Relaxed structures from a DFT study of Ti on Al's site at the intrinsic stacking fault on (111) in AlP (F-43m)

They can include metastable forms, forms that only their symmetry keeps from distorting, and reference structures, such as a clean host or a free molecule. Many lattices were held, and may come from another functional. Learned potentials proposed many of the starting structures, and made any amorphous part.

A periodic cell with the fault and a point defect at one site (95 Al, 96 P and 1 Ti atoms, charge +1), relaxed in r2SCAN:
192
Lattice="11.6084 -6.7021 0 0 13.4042 0 0 0 25.2968" pbc="T T T"
P 5.804 -3.352 2.356
P 9.673 -3.352 2.355
P 0 -0.001 2.356
P 3.869 -0.001 2.356
P 7.739 -0.001 2.356
P 1.935 3.35 2.356
P 5.804 3.35 2.356
P 9.674 3.35 2.356
P 0 6.701 2.356
P 3.869 6.701 2.356
P 7.739 6.701 2.356
P 1.935 10.052 2.355
Al 7.739 -4.469 3.14
Al 5.804 -1.118 3.14
Al 9.674 -1.118 3.14
Al 0 2.233 3.139
Al 3.87 2.233 3.139
Al 7.739 2.233 3.14
Al 1.935 5.584 3.14
Al 5.804 5.584 3.14
Al 9.674 5.584 3.14
Al 0 8.935 3.14
Al 3.869 8.935 3.14
Al 1.935 12.286 3.139
P 5.805 -1.119 5.515
P 9.674 -1.118 5.514
P 0 2.233 5.515
P 3.87 2.233 5.515
P 7.74 2.232 5.514
P 1.935 5.584 5.514
P 5.804 5.584 5.514
P 9.673 5.583 5.515
P 0 8.935 5.514
P 3.87 8.935 5.514
P 7.739 8.934 5.514
P 1.935 12.285 5.515
Al 3.871 -2.236 6.295
Al 7.74 -2.236 6.296
Al 1.935 1.116 6.291
Al 5.805 1.115 6.295
Al 9.674 1.115 6.297
Al 0.001 4.468 6.295
Al 3.87 4.468 6.295
Al 7.739 4.466 6.296
Al 1.935 7.818 6.296
Al 5.805 7.818 6.297
Al 9.673 7.817 6.295
Al -0.001 11.168 6.295
P 9.67 -5.584 8.674
P 7.739 -2.235 8.671
P 11.605 -2.232 8.674
P 1.935 1.116 8.677
P 5.809 1.118 8.674
P 9.674 1.116 8.672
P 3.874 4.47 8.674
P 7.741 4.468 8.671
P 1.935 7.817 8.671
P 5.805 7.818 8.672
P 0 11.164 8.674
P 3.87 11.164 8.674
Al 3.878 -0.005 9.437
Al 1.935 3.359 9.437
Al 11.601 6.697 9.437
Al 5.808 -3.354 9.463
Al 9.67 -3.35 9.462
Al 7.743 -0.003 9.464
Al 9.671 3.348 9.464
Al 5.809 3.353 9.462
Al 0 6.705 9.463
Al 3.87 6.705 9.463
Al 7.736 6.7 9.463
Al 1.936 10.048 9.462
P 5.808 -3.353 11.844
P 9.667 -3.347 11.843
P 3.906 -0.02 11.843
P 7.744 -0.002 11.844
P 9.671 3.349 11.844
P 1.935 3.394 11.842
P 5.812 3.356 11.843
P 0 6.707 11.844
P 3.871 6.707 11.844
P 7.736 6.701 11.844
P 11.573 6.682 11.843
P 1.936 10.045 11.843
Ti 1.935 1.119 12.602
Al 9.674 1.117 12.649
Al 5.805 7.82 12.649
Al 9.638 -5.564 12.661
Al 7.734 -2.23 12.651
Al 11.573 -2.212 12.661
Al 5.841 1.138 12.661
Al 3.906 4.49 12.661
Al 7.745 4.472 12.651
Al 1.935 7.813 12.651
Al 0.001 11.129 12.661
Al 3.87 11.129 12.661
P 9.665 -5.58 15.026
P 7.738 -2.232 15.023
P 11.601 -2.227 15.026
P 1.935 1.119 15.001
P 5.813 1.122 15.026
P 9.674 1.118 15.021
P 3.878 4.475 15.026
P 7.741 4.47 15.022
P 1.935 7.819 15.023
P 5.805 7.82 15.021
P 0 11.162 15.026
P 3.871 11.162 15.026
Al 5.811 -3.355 15.821
Al 9.667 -3.346 15.824
Al 3.899 -0.015 15.811
Al 7.747 -0.002 15.82
Al 9.668 3.347 15.82
Al 1.935 3.386 15.812
Al 5.811 3.356 15.824
Al -0.001 6.712 15.82
Al 3.871 6.711 15.821
Al 7.732 6.7 15.82
Al 11.58 6.687 15.812
Al 1.935 10.047 15.824
P 5.803 -3.351 18.182
P 9.671 -3.348 18.184
P 0.004 0.004 18.172
P 3.866 0.003 18.172
P 7.739 0.003 18.182
P 11.607 0.001 18.182
P 1.934 3.348 18.172
P 5.807 3.354 18.184
P 9.674 3.352 18.182
P 3.87 6.702 18.182
P 7.739 6.704 18.182
P 1.935 10.051 18.184
Al 7.737 -4.467 18.976
Al 11.605 -4.465 18.97
Al 5.805 -1.117 18.969
Al 9.672 -1.114 18.976
Al 3.872 2.237 18.969
Al 7.741 2.235 18.976
Al 1.934 5.587 18.969
Al 5.805 5.587 18.976
Al 9.673 5.586 18.969
Al -0.001 8.936 18.976
Al 3.87 8.935 18.976
Al 1.935 12.285 18.969
P 7.738 -4.467 21.34
P 1.935 -1.116 21.334
P 5.801 -1.115 21.334
P 9.672 -1.116 21.34
P 0 2.234 21.334
P 3.868 2.234 21.334
P 7.739 2.235 21.34
P 1.934 5.582 21.334
P 5.804 5.586 21.34
P 9.676 5.587 21.334
P 0 8.936 21.34
P 3.869 8.936 21.34
Al 9.674 -5.584 22.126
Al 3.868 -2.234 22.126
Al 7.736 -2.233 22.126
Al 1.934 1.117 22.126
Al 5.803 1.118 22.126
Al 9.673 1.118 22.13
Al -0.001 4.468 22.126
Al 3.869 4.468 22.126
Al 7.741 4.47 22.127
Al 1.934 7.817 22.126
Al 5.804 7.819 22.13
Al 0.001 11.171 22.126
P 9.674 -5.585 24.494
P 3.868 -2.234 24.494
P 7.737 -2.234 24.494
P 1.934 1.117 24.493
P 5.803 1.117 24.494
P 9.673 1.117 24.497
P 0 4.467 24.494
P 3.869 4.467 24.494
P 7.74 4.469 24.494
P 1.934 7.817 24.494
P 5.804 7.819 24.497
P 0 11.17 24.494
Al 5.803 -3.351 25.282
Al 9.673 -3.351 25.281
Al 0 0 25.281
Al 3.869 0 25.281
Al 7.738 0 25.282
Al 1.934 3.35 25.281
Al 5.804 3.351 25.281
Al 9.674 3.351 25.282
Al 0 6.701 25.282
Al 3.869 6.701 25.282
Al 7.739 6.702 25.282
Al 1.935 10.052 25.28

A periodic cell with the fault and a point defect at one site (95 Al, 96 P and 1 Ti atoms, charge +1), relaxed in r2SCAN:
192
Lattice="11.6084 -6.7021 0 0 13.4042 0 0 0 25.2968" pbc="T T T"
P 5.806 -3.352 2.355
P 9.674 -3.35 2.354
P 0.001 0 2.354
P 3.871 -0.001 2.354
P 7.739 0 2.354
P 9.673 3.35 2.354
P 1.936 3.352 2.354
P 5.804 3.351 2.355
P 0 6.703 2.355
P 3.87 6.702 2.354
P 7.738 6.701 2.354
P 1.936 10.052 2.354
Al 7.741 -4.469 3.134
Al 1.937 -1.118 3.13
Al 5.806 -1.118 3.136
Al 9.674 -1.116 3.136
Al 0.001 2.236 3.13
Al 3.869 2.233 3.134
Al 7.738 2.233 3.136
Al 1.935 5.587 3.136
Al 5.803 5.584 3.136
Al 9.673 5.584 3.13
Al 0.001 8.937 3.134
Al 3.872 8.935 3.136
P 7.738 -4.467 5.514
P 1.942 -1.121 5.51
P 5.807 -1.119 5.512
P 9.674 -1.114 5.512
P 0.001 2.241 5.51
P 3.872 2.235 5.514
P 7.737 2.232 5.512
P 1.935 5.588 5.512
P 5.802 5.584 5.512
P 9.668 5.581 5.51
P 0.001 8.934 5.514
P 3.873 8.934 5.512
Al 9.676 -5.586 6.265
Al 3.879 -2.239 6.295
Al 7.743 -2.232 6.297
Al 1.934 1.116 6.265
Al 5.805 1.113 6.297
Al 9.67 1.119 6.297
Al 0 4.478 6.295
Al 3.867 4.471 6.297
Al 7.731 4.463 6.295
Al 1.939 7.821 6.297
Al 5.804 7.815 6.297
Al 0.001 11.172 6.265
P 9.655 -5.574 8.669
P 3.877 -2.239 8.67
P 7.739 -2.233 8.671
P 1.957 1.129 8.668
P 5.806 1.117 8.671
P 9.674 1.116 8.671
P 0 4.477 8.67
P 3.87 4.469 8.671
P 7.732 4.464 8.669
P 1.936 7.818 8.671
P 5.804 7.819 8.671
P 0.001 11.147 8.669
Al 5.811 -3.355 9.478
Al 9.677 -3.315 9.488
Ti 0.003 0.001 9.479
Al 3.9 -0.02 9.488
Al 7.739 0 9.477
Al 5.798 3.347 9.478
Al 9.642 3.335 9.488
Al 1.933 3.387 9.488
Al 0.001 6.71 9.478
Al 3.87 6.702 9.477
Al 7.71 6.682 9.487
Al 1.968 10.037 9.488
P 7.739 0 11.849
P 5.803 3.35 11.85
P 3.869 6.702 11.849
P 5.806 -3.352 11.85
P 9.673 -3.343 11.854
P 0 0 11.868
P 3.877 -0.004 11.854
P 9.667 3.346 11.854
P 1.936 3.359 11.854
P 0 6.704 11.85
P 7.732 6.699 11.854
P 1.941 10.048 11.854
Al 9.639 -5.565 12.658
Al 3.876 -2.238 12.658
Al 7.733 -2.229 12.655
Al 1.969 1.137 12.658
Al 5.811 1.12 12.655
Al 9.672 1.109 12.655
Al 0 4.475 12.658
Al 3.876 4.473 12.655
Al 7.733 4.464 12.658
Al 1.936 7.811 12.655
Al 5.797 7.822 12.655
Al 0 11.13 12.658
P 9.673 -5.585 15.023
P 3.871 -2.235 15.026
P 7.738 -2.234 15.024
P 1.935 1.117 15.023
P 5.805 1.117 15.024
P 9.673 1.116 15.024
P 0 4.469 15.026
P 3.87 4.468 15.024
P 7.738 4.467 15.026
P 1.935 7.818 15.024
P 5.803 7.819 15.024
P 0 11.17 15.023
Al 5.806 -3.352 15.817
Al 9.673 -3.347 15.816
Al 0 0 15.814
Al 3.873 -0.002 15.816
Al 7.739 0 15.817
Al 9.671 3.349 15.816
Al 1.935 3.355 15.816
Al 5.803 3.35 15.817
Al 0 6.704 15.817
Al 3.87 6.702 15.817
Al 7.735 6.7 15.816
Al 1.938 10.051 15.816
P 5.804 -3.351 18.18
P 9.674 -3.352 18.179
P 0 0 18.177
P 3.869 0 18.179
P 7.739 0 18.18
P 1.935 3.35 18.179
P 5.804 3.351 18.181
P 9.675 3.351 18.179
P 0 6.702 18.181
P 3.87 6.702 18.18
P 7.739 6.702 18.179
P 1.934 10.053 18.179
Al 7.739 -4.468 18.969
Al 1.935 -1.117 18.968
Al 5.804 -1.117 18.969
Al 9.674 -1.117 18.969
Al 0 2.234 18.968
Al 3.87 2.234 18.97
Al 7.739 2.234 18.969
Al 1.935 5.585 18.969
Al 5.804 5.585 18.969
Al 9.674 5.585 18.968
Al 0 8.936 18.97
Al 3.87 8.936 18.969
P 7.739 -4.468 21.336
P 1.935 -1.117 21.336
P 5.804 -1.117 21.336
P 9.674 -1.117 21.336
P 0 2.234 21.336
P 3.869 2.234 21.336
P 7.739 2.234 21.336
P 1.935 5.585 21.336
P 5.805 5.585 21.336
P 9.674 5.585 21.335
P 0 8.936 21.336
P 3.869 8.936 21.336
Al 9.674 -5.586 22.122
Al 3.87 -2.234 22.123
Al 7.739 -2.234 22.122
Al 1.935 1.117 22.122
Al 5.804 1.117 22.122
Al 9.674 1.117 22.122
Al 0 4.468 22.123
Al 3.87 4.468 22.122
Al 7.739 4.468 22.123
Al 1.935 7.819 22.123
Al 5.805 7.819 22.122
Al 0 11.17 22.122
P 9.674 -5.585 24.493
P 3.87 -2.234 24.494
P 7.739 -2.234 24.493
P 1.935 1.117 24.493
P 5.805 1.117 24.493
P 9.674 1.117 24.493
P 0 4.468 24.494
P 3.87 4.468 24.493
P 7.739 4.468 24.493
P 1.935 7.819 24.493
P 5.805 7.819 24.493
P 0 11.17 24.493
Al 5.806 -3.352 25.277
Al 9.674 -3.351 25.276
Al 0 0 25.276
Al 3.87 0 25.276
Al 7.739 0 25.277
Al 1.935 3.351 25.276
Al 5.804 3.351 25.277
Al 9.674 3.351 25.276
Al 0 6.703 25.277
Al 3.87 6.702 25.277
Al 7.739 6.702 25.276
Al 1.935 10.053 25.276

A periodic cell with the fault and a point defect at one site (95 Al, 96 P and 1 Ti atoms, charge +1), relaxed in r2SCAN:
192
Lattice="11.6084 -6.7021 0 0 13.4042 0 0 0 25.2968" pbc="T T T"
P 5.803 -3.351 2.357
P 9.674 -3.352 2.357
P 0 0 2.357
P 3.869 0 2.357
P 7.739 0 2.359
P 1.935 3.35 2.357
P 5.805 3.351 2.357
P 9.674 3.351 2.357
P 0 6.701 2.357
P 3.87 6.702 2.359
P 7.74 6.702 2.357
P 1.934 10.053 2.357
Al 7.739 -4.468 3.144
Al 1.935 -1.117 3.145
Al 5.804 -1.117 3.145
Al 9.674 -1.118 3.145
Al 0 2.234 3.145
Al 3.87 2.234 3.144
Al 7.74 2.234 3.145
Al 1.935 5.584 3.144
Al 5.805 5.585 3.145
Al 9.674 5.585 3.145
Al 0 8.935 3.144
Al 3.869 8.936 3.145
P 7.74 -4.468 5.516
P 1.936 -1.117 5.517
P 5.806 -1.117 5.516
P 9.675 -1.117 5.516
P 0.001 2.234 5.517
P 3.871 2.234 5.516
P 7.741 2.234 5.516
P 1.936 5.585 5.516
P 5.806 5.585 5.516
P 9.675 5.585 5.517
P 0.002 8.936 5.515
P 3.871 8.936 5.516
Al 9.675 -5.585 6.3
Al 3.871 -2.234 6.3
Al 7.741 -2.234 6.3
Al 1.937 1.117 6.299
Al 5.806 1.117 6.3
Al 9.675 1.117 6.3
Al 0.002 4.469 6.3
Al 3.871 4.468 6.299
Al 7.74 4.468 6.3
Al 1.936 7.819 6.299
Al 5.806 7.819 6.3
Al 0.002 11.17 6.299
P 9.675 -5.584 8.675
P 3.872 -2.234 8.674
P 7.741 -2.233 8.673
P 1.938 1.118 8.675
P 5.807 1.117 8.673
P 9.676 1.117 8.673
P 0.002 4.469 8.674
P 3.872 4.469 8.673
P 7.741 4.468 8.674
P 1.938 7.819 8.673
P 5.806 7.819 8.673
P 0.002 11.17 8.675
Al 5.808 -3.351 9.462
Al 9.676 -3.349 9.46
Al 0.002 0 9.456
Al 3.873 0 9.46
Al 7.741 0 9.462
Al 1.937 3.353 9.46
Al 5.806 3.351 9.462
Al 9.675 3.35 9.46
Al 0.003 6.704 9.462
Al 3.872 6.702 9.462
Al 7.74 6.702 9.46
Al 1.938 10.052 9.46
P 5.808 -3.352 11.844
P 9.676 -3.345 11.846
P 0.002 0 11.849
P 3.877 -0.003 11.846
P 7.741 0 11.844
P 9.671 3.349 11.846
P 1.937 3.357 11.846
P 5.805 3.35 11.844
P 0.002 6.704 11.844
P 3.872 6.702 11.844
P 7.736 6.699 11.846
P 1.942 10.051 11.846
Al 9.668 -5.58 12.605
Al 3.876 -2.236 12.633
Al 7.738 -2.231 12.634
Al 1.945 1.122 12.605
Al 5.81 1.119 12.634
Al 9.675 1.113 12.634
Al 0.002 4.474 12.633
Al 3.874 4.471 12.634
Al 7.736 4.466 12.633
Al 1.937 7.815 12.634
Al 5.803 7.821 12.634
Al 0.002 11.161 12.604
P 9.636 -5.563 15.01
P 3.877 -2.238 15.014
P 7.736 -2.231 15.015
P 1.973 1.139 15.01
P 5.809 1.118 15.015
P 9.674 1.112 15.015
P 0.001 4.476 15.014
P 3.874 4.471 15.015
P 7.733 4.464 15.014
P 1.936 7.814 15.015
P 5.801 7.821 15.015
P 0 11.126 15.01
Al 5.81 -3.354 15.816
Al 9.674 -3.31 15.826
Ti 0 -0.001 15.754
Al 3.906 -0.021 15.826
Al 7.74 0 15.815
Al 5.799 3.347 15.815
Al 9.638 3.329 15.826
Al 1.936 3.393 15.826
Al 0.001 6.708 15.815
Al 3.87 6.702 15.815
Al 7.703 6.681 15.826
Al 1.971 10.032 15.826
P 5.801 -3.35 18.18
P 9.666 -3.347 18.184
P 3.876 0.003 18.184
P 7.738 0 18.18
P 9.673 3.342 18.184
P 1.941 3.355 18.184
P 5.806 3.352 18.18
P -0.001 6.699 18.18
P 3.868 6.702 18.18
P 7.731 6.705 18.184
P 11.607 6.701 18.159
P 1.934 10.044 18.184
Al 7.73 -4.464 18.98
Al 1.96 -1.133 18.971
Al 5.81 -1.12 18.98
Al 9.671 -1.111 18.98
Al 3.876 2.238 18.98
Al 7.733 2.229 18.98
Al -0.001 2.264 18.972
Al 1.935 5.591 18.98
Al 5.796 5.582 18.98
Al 9.646 5.569 18.972
Al -0.001 8.927 18.98
Al 3.874 8.931 18.98
P 11.607 -4.473 21.332
P 5.803 -1.117 21.342
P 9.671 -1.119 21.342
P 3.87 2.234 21.341
P 7.739 2.233 21.342
P 11.607 2.231 21.341
P 1.934 5.584 21.342
P 5.803 5.586 21.342
P 9.676 5.587 21.333
P 3.867 8.935 21.342
P 7.735 8.937 21.342
P 1.929 12.289 21.332
Al 7.736 -2.234 22.135
Al 11.607 -2.234 22.129
Al 1.936 1.118 22.129
Al 5.804 1.117 22.135
Al 9.672 1.115 22.135
Al 3.869 4.468 22.135
Al 7.737 4.467 22.129
Al 11.607 4.464 22.129
Al 1.934 7.817 22.135
Al 5.801 7.819 22.135
Al 9.669 7.82 22.129
Al 3.869 11.169 22.129
P 9.673 -5.586 24.494
P 3.866 -2.233 24.494
P 7.737 -2.235 24.499
P 1.933 1.116 24.494
P 5.804 1.117 24.499
P 9.673 1.116 24.499
P -0.001 4.464 24.494
P 3.869 4.468 24.499
P 7.741 4.469 24.494
P 1.933 7.818 24.499
P 5.803 7.819 24.499
P -0.001 11.17 24.494
Al 5.801 -3.35 25.286
Al 9.672 -3.352 25.286
Al -0.001 0 25.286
Al 3.868 0 25.286
Al 7.738 0 25.288
Al 1.934 3.35 25.286
Al 5.805 3.352 25.286
Al 9.674 3.351 25.286
Al -0.001 6.699 25.286
Al 3.869 6.702 25.288
Al 7.738 6.702 25.286
Al 1.933 10.053 25.286

A periodic cell with the fault and a point defect at one site (95 Al, 96 P and 1 Ti atoms, charge +1), relaxed in r2SCAN:
192
Lattice="11.6084 -6.7021 0 0 13.4042 0 0 0 25.2968" pbc="T T T"
P 3.876 -0.003 2.35
P 1.935 3.359 2.35
P 11.602 6.699 2.349
P 5.807 -3.352 2.352
P 9.672 -3.349 2.354
P 7.742 -0.001 2.352
P 5.807 3.353 2.354
P 9.671 3.35 2.352
P 0 6.706 2.352
P 3.87 6.706 2.352
P 7.737 6.701 2.352
P 1.935 10.051 2.354
Al 1.935 -1.114 3.104
Al 5.813 -1.121 3.135
Al 9.678 -1.114 3.138
Al 0.003 2.233 3.104
Al 3.867 2.233 3.104
Al 7.74 2.23 3.138
Al 11.604 2.236 3.138
Al 1.935 5.595 3.135
Al 5.801 5.588 3.138
Al 9.666 5.581 3.135
Al 3.874 8.938 3.138
Al 7.739 8.932 3.138
P 7.739 -4.468 5.512
P 11.588 -4.455 5.508
P 5.813 -1.121 5.509
P 9.674 -1.116 5.512
P 3.891 2.246 5.508
P 7.74 2.234 5.512
P 1.935 5.595 5.509
P 5.805 5.587 5.512
P 9.666 5.581 5.51
P 0 8.936 5.512
P 3.87 8.936 5.512
P 1.935 12.264 5.508
Al 3.903 -2.249 6.322
Al 7.746 -2.237 6.313
Ti 1.936 1.117 6.309
Al 5.834 1.097 6.322
Al 9.674 1.118 6.312
Al 0.004 4.505 6.322
Al 3.866 4.504 6.322
Al 7.732 4.465 6.313
Al 11.576 4.454 6.322
Al 1.935 7.827 6.313
Al 5.804 7.82 6.313
Al 9.645 7.798 6.322
P 9.668 -5.582 8.682
P 7.739 -2.234 8.678
P 11.603 -2.23 8.682
P 1.935 1.118 8.702
P 5.811 1.12 8.682
P 9.674 1.117 8.678
P 3.876 4.473 8.682
P 7.74 4.469 8.678
P 1.935 7.819 8.678
P 5.805 7.819 8.678
P -0.001 11.164 8.682
P 3.87 11.164 8.682
Al 5.81 -3.355 9.484
Al 9.668 -3.347 9.485
Al 3.903 -0.019 9.489
Al 7.746 -0.003 9.483
Al 9.668 3.347 9.484
Al 1.935 3.39 9.489
Al 5.81 3.355 9.485
Al -0.001 6.71 9.483
Al 3.871 6.71 9.483
Al 7.732 6.7 9.484
Al 11.576 6.684 9.489
Al 1.935 10.047 9.485
P 5.806 -3.351 11.853
P 9.674 -3.351 11.853
P 0 0 11.854
P 3.87 0 11.854
P 7.74 -0.001 11.853
P 1.935 3.352 11.854
P 5.804 3.351 11.853
P 9.672 3.351 11.853
P 0 6.704 11.853
P 3.869 6.704 11.853
P 7.738 6.701 11.853
P 1.935 10.054 11.853
Al 9.67 -5.583 12.651
Al 7.739 -2.234 12.652
Al 11.605 -2.231 12.651
Al 1.935 1.117 12.65
Al 5.808 1.119 12.651
Al 9.674 1.117 12.652
Al 3.873 4.471 12.651
Al 7.739 4.468 12.652
Al 1.935 7.819 12.652
Al 5.804 7.819 12.652
Al -0.001 11.166 12.651
Al 3.87 11.166 12.651
P 9.674 -5.585 15.022
P 3.87 -2.233 15.022
P 7.74 -2.234 15.023
P 1.935 1.117 15.02
P 5.804 1.117 15.021
P 9.674 1.117 15.023
P 0.001 4.468 15.021
P 3.869 4.468 15.021
P 7.739 4.468 15.023
P 1.935 7.82 15.023
P 5.804 7.819 15.023
P 0 11.171 15.021
Al 5.805 -3.351 15.811
Al 9.674 -3.351 15.81
Al 0 0 15.811
Al 3.87 0 15.811
Al 7.739 0 15.811
Al 1.935 3.352 15.811
Al 5.804 3.351 15.81
Al 9.673 3.351 15.811
Al 0 6.703 15.811
Al 3.869 6.703 15.811
Al 7.739 6.702 15.811
Al 1.935 10.054 15.81
P 5.804 -3.351 18.178
P 9.674 -3.351 18.177
P 0 0 18.177
P 3.87 0 18.178
P 7.739 0 18.178
P 1.935 3.351 18.178
P 5.804 3.351 18.177
P 9.674 3.351 18.178
P 0 6.702 18.178
P 3.869 6.702 18.178
P 7.739 6.703 18.178
P 1.935 10.054 18.177
Al 7.739 -4.468 18.964
Al 1.935 -1.117 18.964
Al 5.804 -1.117 18.964
Al 9.674 -1.117 18.964
Al 0 2.234 18.964
Al 3.87 2.234 18.964
Al 7.739 2.235 18.964
Al 1.935 5.586 18.964
Al 5.804 5.585 18.964
Al 9.673 5.585 18.964
Al 0 8.936 18.963
Al 3.869 8.937 18.964
P 7.739 -4.468 21.334
P 1.935 -1.117 21.335
P 5.805 -1.117 21.335
P 9.673 -1.117 21.334
P 0 2.235 21.335
P 3.869 2.234 21.334
P 7.739 2.234 21.334
P 1.935 5.586 21.335
P 5.804 5.586 21.334
P 9.673 5.585 21.335
P 0 8.937 21.334
P 3.869 8.936 21.334
Al 9.673 -5.585 22.117
Al 3.87 -2.234 22.117
Al 7.74 -2.234 22.118
Al 1.935 1.117 22.117
Al 5.805 1.118 22.117
Al 9.674 1.117 22.117
Al 0 4.469 22.117
Al 3.87 4.469 22.117
Al 7.738 4.468 22.118
Al 1.935 7.82 22.118
Al 5.804 7.82 22.118
Al 0 11.17 22.117
P 9.672 -5.585 24.491
P 3.871 -2.235 24.491
P 7.74 -2.234 24.493
P 1.935 1.118 24.492
P 5.806 1.117 24.491
P 9.674 1.117 24.491
P 0 4.47 24.491
P 3.87 4.47 24.491
P 7.738 4.468 24.493
P 1.935 7.821 24.492
P 5.804 7.82 24.491
P -0.001 11.169 24.491
Al 11.607 -6.703 25.267
Al 5.806 -3.352 25.274
Al 9.675 -3.351 25.272
Al 3.871 0 25.267
Al 7.741 0 25.273
Al 1.935 3.353 25.267
Al 5.803 3.351 25.271
Al 9.672 3.35 25.273
Al 0 6.704 25.273
Al 3.87 6.704 25.274
Al 7.737 6.702 25.274
Al 1.935 10.055 25.271

A periodic cell with the fault and a point defect at one site (95 Al, 96 P and 1 Ti atoms, charge +1), relaxed in r2SCAN:
192
Lattice="11.6084 -6.7021 0 0 13.4042 0 0 0 25.2968" pbc="T T T"
Al 5.811 -3.355 0
Al 9.668 -3.346 0.001
Al 3.903 -0.018 0.005
Al 7.747 -0.002 0
Al 9.669 3.347 0
Al 1.935 3.39 0.005
Al 5.812 3.356 0.001
Al -0.001 6.711 0
Al 3.871 6.71 0
Al 7.733 6.701 0
Al 11.576 6.684 0.005
Al 1.935 10.046 0.001
P 5.804 -3.351 2.362
P 9.672 -3.349 2.363
P 0.001 0.001 2.364
P 3.868 0.001 2.364
P 7.739 0.001 2.363
P 1.934 3.351 2.364
P 5.806 3.353 2.363
P 9.674 3.351 2.362
P -0.001 6.703 2.362
P 3.87 6.703 2.362
P 7.738 6.703 2.362
P 1.934 10.052 2.363
Al 7.738 -4.468 3.156
Al 11.604 -4.465 3.155
Al 5.808 -1.119 3.155
Al 9.673 -1.115 3.156
Al 3.873 2.237 3.155
Al 7.74 2.235 3.156
Al 1.934 5.59 3.155
Al 5.804 5.587 3.156
Al 9.67 5.584 3.155
Al -0.001 8.936 3.156
Al 3.87 8.936 3.156
Al 1.934 12.283 3.155
P 7.738 -4.468 5.521
P 1.934 -1.117 5.519
P 5.802 -1.116 5.519
P 9.672 -1.117 5.521
P 0 2.234 5.519
P 3.868 2.234 5.519
P 7.739 2.234 5.521
P 1.934 5.584 5.519
P 5.804 5.585 5.521
P 9.674 5.586 5.519
P -0.001 8.936 5.521
P 3.869 8.936 5.521
Al 9.673 -5.585 6.309
Al 3.869 -2.235 6.309
Al 7.738 -2.234 6.309
Al 11.607 -2.234 6.309
Al 1.934 1.117 6.309
Al 5.804 1.118 6.309
Al 9.673 1.117 6.31
Al 3.869 4.468 6.309
Al 7.739 4.468 6.309
Al 1.934 7.819 6.309
Al 5.804 7.819 6.31
Al 0 11.17 6.309
P 9.673 -5.586 8.676
P 3.869 -2.235 8.676
P 7.738 -2.234 8.676
P 1.934 1.116 8.676
P 5.804 1.116 8.676
P 9.673 1.116 8.677
P 0 4.467 8.676
P 3.869 4.467 8.676
P 7.739 4.468 8.676
P 1.934 7.818 8.676
P 5.804 7.818 8.677
P 0 11.17 8.676
Al 5.804 -3.352 9.469
Al 9.673 -3.352 9.469
Al 0 -0.001 9.469
Al 3.869 -0.001 9.469
Al 7.738 -0.001 9.469
Al 1.934 3.35 9.469
Al 5.804 3.351 9.469
Al 9.673 3.35 9.469
Al 0 6.701 9.469
Al 3.869 6.701 9.469
Al 7.739 6.702 9.469
Al 1.934 10.052 9.469
P 5.805 -3.352 11.846
P 9.674 -3.352 11.846
P 0 -0.001 11.846
P 3.87 -0.001 11.846
P 7.739 -0.001 11.846
P 5.804 3.35 11.846
P 9.673 3.35 11.846
P 1.935 3.35 11.846
P 0 6.701 11.846
P 3.869 6.701 11.846
P 7.739 6.701 11.846
P 1.935 10.052 11.846
Al 9.673 -5.586 12.634
Al 3.87 -2.235 12.634
Al 7.739 -2.235 12.635
Al 1.935 1.116 12.633
Al 5.805 1.116 12.634
Al 9.674 1.116 12.634
Al 0 4.467 12.634
Al 3.87 4.467 12.634
Al 7.739 4.467 12.635
Al 1.935 7.819 12.635
Al 5.804 7.818 12.634
Al 0 11.169 12.634
P 3.871 -2.236 15.014
P 7.741 -2.235 15.015
P 1.936 1.116 15.015
P 5.807 1.116 15.014
P 9.675 1.116 15.014
P 0 4.469 15.014
P 3.871 4.469 15.014
P 7.739 4.467 15.015
P 1.936 7.819 15.015
P 5.805 7.818 15.014
P 9.673 7.818 15.014
P 0 11.168 15.014
Al 5.807 -3.353 15.795
Al 9.676 -3.352 15.793
Al 3.872 -0.002 15.788
Al 7.742 -0.001 15.795
Al 5.804 3.35 15.793
Al 9.673 3.349 15.795
Al 1.936 3.352 15.788
Al 0.001 6.703 15.795
Al 3.871 6.703 15.795
Al 7.738 6.701 15.795
Al 1.936 10.054 15.793
Al -0.001 13.402 15.788
P 5.808 -3.353 18.171
P 9.673 -3.35 18.172
P 3.877 -0.004 18.168
P 7.743 -0.002 18.171
P 9.673 3.35 18.171
P 1.936 3.358 18.168
P 5.808 3.352 18.172
P 0.002 6.705 18.171
P 3.871 6.705 18.171
P 7.738 6.7 18.171
P 11.604 6.699 18.168
P 1.936 10.05 18.172
Al 1.936 -1.115 18.922
Al 0.004 2.233 18.923
Al 3.869 2.233 18.922
Al 5.814 -1.122 18.954
Al 9.679 -1.115 18.957
Al 7.741 2.23 18.957
Al 11.606 2.236 18.957
Al 1.936 5.595 18.954
Al 5.802 5.588 18.957
Al 9.667 5.58 18.954
Al 3.875 8.938 18.957
Al 7.74 8.932 18.957
P 7.74 -4.467 21.331
P 11.589 -4.455 21.327
P 5.813 -1.12 21.329
P 9.675 -1.115 21.331
P 3.893 2.248 21.327
P 7.742 2.235 21.331
P 1.936 5.594 21.329
P 5.806 5.587 21.331
P 9.668 5.582 21.329
P 0.001 8.936 21.331
P 3.871 8.936 21.331
P 1.937 12.263 21.327
Al 3.905 -2.249 22.142
Al 7.747 -2.237 22.131
Ti 1.937 1.118 22.126
Al 5.837 1.097 22.142
Al 9.676 1.118 22.131
Al 0.005 4.506 22.142
Al 3.868 4.506 22.142
Al 7.734 4.465 22.131
Al 11.577 4.453 22.142
Al 1.936 7.828 22.131
Al 5.806 7.82 22.131
Al 9.645 7.799 22.142
P 9.668 -5.581 24.502
P 7.738 -2.232 24.497
P 11.603 -2.229 24.502
P 1.936 1.118 24.521
P 5.811 1.121 24.502
P 9.674 1.118 24.496
P 3.876 4.473 24.502
P 7.741 4.47 24.497
P 1.936 7.818 24.497
P 5.805 7.82 24.496
P 0 11.164 24.502
P 3.871 11.164 24.502
